Relaxed surfaces of ZrGeO4 (I41/a)

Miller indices refer to the conventional cell with roughly a = 4.9 Å, c = 10.6 Å. A slab's termination, or an adsorbate's site, needn't be the most stable one. Unless it was free, the lattice is the bulk crystal's, which may come from another functional.

A (112) slab with CO added as an adsorbate (1 C, 6 Ge, 25 O and 6 Zr atoms), relaxed in r2SCAN with the first 20 atoms held:
38
Lattice="6.319 0 0 0 6.8907 0 0 0 23.0772" pbc="T T F"
O 3.292 0.287 6.275
O 1.169 2.722 6.644
O 3.329 4.498 6.693
O 0.701 5.767 6.945
Ge 1.682 4.277 7.235
Zr 1.724 0.837 7.285
Zr 4.594 5.994 7.309
O 5.655 1.052 7.363
Ge 4.871 2.443 7.999
O 5.367 4.094 8.175
O 3.197 2.144 8.331
O 2.963 6.316 8.59
O 1.554 4.015 9.093
O 1.279 1.137 9.495
O 5.473 6.233 9.469
O 5.191 2.309 9.89
Zr 6.177 4.359 10.208
Ge 6.077 0.779 10.282
Ge 2.804 6.111 10.295
Zr 2.704 2.532 10.37
O 3.659 4.542 10.567
O 3.391 0.686 11.106
O 1.262 5.788 11.073
O 0.99 2.826 11.507
O 5.868 0.526 12.01
O 5.68 4.732 12.236
O 3.526 2.834 12.497
Zr 4.13 0.923 13.134
O 3.144 5.857 13.058
Ge 4.195 4.363 13.16
Zr 0.958 5.933 13.154
Ge 0.842 2.537 13.316
O 1.837 1.063 13.612
O 5.558 2.175 13.939
O 1.344 4.101 13.944
O 5.514 6.25 14.453
C 4.914 5.093 14.902
O 4.821 4.765 16.036

A (112) slab with CO added as an adsorbate (1 C, 6 Ge, 25 O and 6 Zr atoms), relaxed in r2SCAN with the first 20 atoms held:
38
Lattice="6.319 0 0 0 6.8907 0 0 0 23.0772" pbc="T T F"
O 3.292 0.287 6.275
O 1.169 2.722 6.644
O 3.329 4.498 6.693
O 0.701 5.767 6.945
Ge 1.682 4.277 7.235
Zr 1.724 0.837 7.285
Zr 4.594 5.994 7.309
O 5.655 1.052 7.363
Ge 4.871 2.443 7.999
O 5.367 4.094 8.175
O 3.197 2.144 8.331
O 2.963 6.316 8.59
O 1.554 4.015 9.093
O 1.279 1.137 9.495
O 5.473 6.233 9.469
O 5.191 2.309 9.89
Zr 6.177 4.359 10.208
Ge 6.077 0.779 10.282
Ge 2.804 6.111 10.295
Zr 2.704 2.532 10.37
O 3.668 4.578 10.715
O 3.417 0.666 11.09
O 1.26 5.782 11.065
O 1.005 2.875 11.495
O 5.915 0.593 11.99
O 5.674 4.743 12.239
O 3.532 2.781 12.404
Ge 4.022 4.432 12.72
O 3.143 5.893 13.112
Zr 4.236 0.865 13.208
Zr 0.826 6.049 13.247
Ge 0.876 2.605 13.331
O 1.849 1.125 13.639
O 5.572 2.328 13.94
O 1.384 4.162 13.946
O 5.535 6.537 14.269
C 4.441 4.138 14.782
O 4.469 4.081 15.906

A (112) slab with CO added as an adsorbate (1 C, 6 Ge, 25 O and 6 Zr atoms), relaxed in r2SCAN with the first 20 atoms held:
38
Lattice="6.319 0 0 0 6.8907 0 0 0 23.0772" pbc="T T F"
O 3.292 0.287 6.275
O 1.169 2.722 6.644
O 3.329 4.498 6.693
O 0.701 5.767 6.945
Ge 1.682 4.277 7.235
Zr 1.724 0.837 7.285
Zr 4.594 5.994 7.309
O 5.655 1.052 7.363
Ge 4.871 2.443 7.999
O 5.367 4.094 8.175
O 3.197 2.144 8.331
O 2.963 6.316 8.59
O 1.554 4.015 9.093
O 1.279 1.137 9.495
O 5.473 6.233 9.469
O 5.191 2.309 9.89
Zr 6.177 4.359 10.208
Ge 6.077 0.779 10.282
Ge 2.804 6.111 10.295
Zr 2.704 2.532 10.37
O 3.687 4.582 10.696
O 3.397 0.658 11.112
O 1.282 5.752 11.078
O 1.009 2.885 11.475
O 5.912 0.582 11.99
O 5.685 4.742 12.247
O 3.516 2.795 12.412
Ge 4.011 4.449 12.58
O 3.238 5.841 13.232
Zr 4.27 0.904 13.304
Ge 0.882 2.618 13.322
Zr 0.844 6.055 13.274
O 1.842 1.119 13.604
O 5.565 2.41 13.893
O 1.414 4.163 13.925
O 5.619 6.584 14.313
C 3.931 1.268 15.768
O 3.992 1.406 16.881

A (112) slab (6 Ge, 24 O and 6 Zr atoms), relaxed in r2SCAN with the first 20 atoms held:
36
Lattice="6.319 0 0 0 6.8907 0 0 0 23.0772" pbc="T T F"
O 3.292 0.287 6.275
O 1.169 2.722 6.644
O 3.329 4.498 6.693
O 0.701 5.767 6.945
Ge 1.682 4.277 7.235
Zr 1.724 0.837 7.285
Zr 4.594 5.994 7.309
O 5.655 1.052 7.363
Ge 4.871 2.443 7.999
O 5.367 4.094 8.175
O 3.197 2.144 8.331
O 2.963 6.316 8.59
O 1.554 4.015 9.093
O 1.279 1.137 9.495
O 5.473 6.233 9.469
O 5.191 2.309 9.89
Zr 6.177 4.359 10.208
Ge 6.077 0.779 10.282
Ge 2.804 6.111 10.295
Zr 2.704 2.532 10.37
O 3.689 4.582 10.689
O 3.407 0.658 11.109
O 1.283 5.754 11.082
O 1.009 2.876 11.485
O 5.916 0.574 11.987
O 5.684 4.747 12.247
O 3.515 2.797 12.403
Ge 4.01 4.448 12.579
O 3.226 5.84 13.214
Zr 4.285 0.897 13.268
Ge 0.88 2.613 13.343
Zr 0.837 6.054 13.294
O 1.862 1.124 13.633
O 5.551 2.393 13.885
O 1.394 4.168 13.933
O 5.589 6.604 14.304

A (112) slab (6 Ge, 24 O and 6 Zr atoms), relaxed in HSE06+D4 with the first 20 atoms held:
36
Lattice="6.319 0 0 0 6.8907 0 0 0 23.0772" pbc="T T F"
O 3.292 0.287 6.275
O 1.169 2.722 6.644
O 3.329 4.498 6.693
O 0.701 5.767 6.945
Ge 1.682 4.277 7.235
Zr 1.724 0.837 7.285
Zr 4.594 5.994 7.309
O 5.655 1.052 7.363
Ge 4.871 2.443 7.999
O 5.367 4.094 8.175
O 3.197 2.144 8.331
O 2.963 6.316 8.59
O 1.554 4.015 9.093
O 1.279 1.137 9.495
O 5.473 6.233 9.469
O 5.191 2.309 9.89
Zr 6.177 4.359 10.208
Ge 6.077 0.779 10.282
Ge 2.804 6.111 10.295
Zr 2.704 2.532 10.37
O 3.682 4.578 10.677
O 3.407 0.66 11.098
O 1.28 5.752 11.072
O 1.007 2.88 11.461
O 5.915 0.566 11.976
O 5.674 4.744 12.224
O 3.509 2.797 12.384
Ge 4.003 4.445 12.554
Zr 4.286 0.89 13.235
O 3.22 5.837 13.18
Ge 0.872 2.609 13.31
Zr 0.825 6.051 13.262
O 1.847 1.119 13.595
O 5.544 2.382 13.842
O 1.378 4.169 13.89
O 5.578 6.597 14.261

A (112) slab with CO added as an adsorbate (1 C, 6 Ge, 25 O and 6 Zr atoms), relaxed in HSE06+D4 with the first 20 atoms held:
38
Lattice="6.319 0 0 0 6.8907 0 0 0 23.0772" pbc="T T F"
O 3.292 0.287 6.275
O 1.169 2.722 6.644
O 3.329 4.498 6.693
O 0.701 5.767 6.945
Ge 1.682 4.277 7.235
Zr 1.724 0.837 7.285
Zr 4.594 5.994 7.309
O 5.655 1.052 7.363
Ge 4.871 2.443 7.999
O 5.367 4.094 8.175
O 3.197 2.144 8.331
O 2.963 6.316 8.59
O 1.554 4.015 9.093
O 1.279 1.137 9.495
O 5.473 6.233 9.469
O 5.191 2.309 9.89
Zr 6.177 4.359 10.208
Ge 6.077 0.779 10.282
Ge 2.804 6.111 10.295
Zr 2.704 2.532 10.37
O 3.649 4.547 10.59
O 3.39 0.692 11.091
O 1.256 5.791 11.057
O 0.988 2.828 11.482
O 5.86 0.515 11.998
O 5.68 4.734 12.199
O 3.519 2.829 12.465
O 3.123 5.873 13.011
Zr 4.122 0.926 13.104
Ge 4.165 4.382 13.073
Zr 0.941 5.939 13.122
Ge 0.832 2.538 13.284
O 1.828 1.068 13.573
O 5.548 2.171 13.889
O 1.33 4.111 13.89
O 5.483 6.237 14.391
C 4.877 5.08 14.816
O 4.785 4.739 15.942
